Relaxed surfaces of Na8Al4GaBSi6O26HF (P1)

Miller indices refer to the conventional cell with roughly a = 8.6 Å, b = 8.6 Å, c = 8.6 Å, alpha = 90.1°, beta = 90.1°, gamma = 89.8°. A slab's termination, or an adsorbate's site, needn't be the most stable one. Unless it was free, the lattice is the bulk crystal's, which may come from another functional.

A (010) slab (8 Al, 2 B, 2 F, 2 Ga, 2 H, 16 Na, 52 O and 12 Si atoms), relaxed in r2SCAN with the first 48 atoms held:
96
Lattice="8.574 0 0 0.0397 8.5905 0 0 0 32.1935" pbc="T T F"
O 7.228 1.211 12.342
O 1.063 7.449 12.265
Si 6.165 0.128 12.913
Si 2.129 8.505 12.889
Al 8.552 2.154 12.971
Al 8.342 6.501 12.958
F 4.15 4.323 13.103
O 1.319 1.189 13.547
O 6.97 7.425 13.525
O 5.295 0.859 14.078
O 2.976 7.758 14.064
O 7.907 3.128 14.263
O 0.386 5.632 14.346
Na 5.555 3.118 14.401
Na 2.752 5.519 14.457
Si 8.445 4.34 15.186
Ga 4.172 8.575 15.185
Na 1.159 1.479 15.9
Na 7.213 7.119 15.886
O 1.142 3.806 16.043
O 7.653 0.715 16.103
O 7.185 4.819 16.09
O 3.336 1.196 16.302
O 4.986 7.371 16.292
H 6.936 1.305 16.391
O 5.357 2.806 16.843
O 2.99 5.76 16.845
O 8.242 0.135 17.343
Al 6.279 4.188 17.44
Al 2.032 4.415 17.419
Si 4.053 2.046 17.484
Si 4.265 6.544 17.491
O 2.995 3.119 18.079
O 5.318 5.477 18.113
O 7.333 3.527 18.648
O 0.962 5.064 18.625
Na 1.308 7.402 18.605
O 4.608 1.134 18.712
O 3.687 7.481 18.697
Na 6.916 1.257 18.824
B 4.128 0.005 19.54
Si 8.449 4.288 19.548
O 3.008 0.48 20.373
Na 2.962 2.846 20.438
O 0.646 3.174 20.441
O 5.294 8.128 20.369
O 7.688 5.383 20.469
Na 5.365 5.756 20.467
H 5.505 7.92 7.253
O 4.61 7.868 7.597
O 7.747 7.8 7.808
O 5.381 2.768 8.156
O 3.109 5.732 8.241
O 2.608 2.632 8.467
Si 4.305 6.719 8.701
O 8.127 8.199 8.936
Si 4.089 2.333 9.03
Al 2.54 4.314 9.04
O 5.65 5.861 9.035
Al 5.793 4.154 9.162
O 1.099 4.839 9.849
Na 1.424 7.139 9.947
O 4.5 1.094 9.955
Na 6.853 1.314 9.978
O 7.242 3.629 9.955
O 4.115 3.781 10.025
O 3.722 7.414 10.08
Si 8.475 4.274 10.793
B 4.144 8.588 10.851
O 3.011 0.501 11.689
O 0.629 3.149 11.711
O 7.797 5.445 11.691
Na 5.311 5.831 11.733
O 5.304 8.181 11.668
Na 2.987 2.833 11.977
O 1.027 7.425 20.928
O 7.236 1.202 21.047
Si 6.135 0.147 21.61
Si 2.141 8.42 21.563
Al 0.016 2.116 21.683
Al 8.312 6.486 21.658
F 4.169 4.276 21.865
O 6.945 7.445 22.24
O 1.354 1.109 22.261
O 3.038 7.643 22.68
O 5.263 0.886 22.771
O 8.09 3.005 23.07
O 0.292 5.643 23.053
Na 5.768 3.259 23.233
Na 2.595 5.337 23.232
Ga 3.947 0.154 23.906
Si 8.463 4.334 24.006
Na 6.966 6.801 24.415
Na 1.372 1.87 24.461
O 7.076 4.678 24.736
O 1.258 3.998 24.774
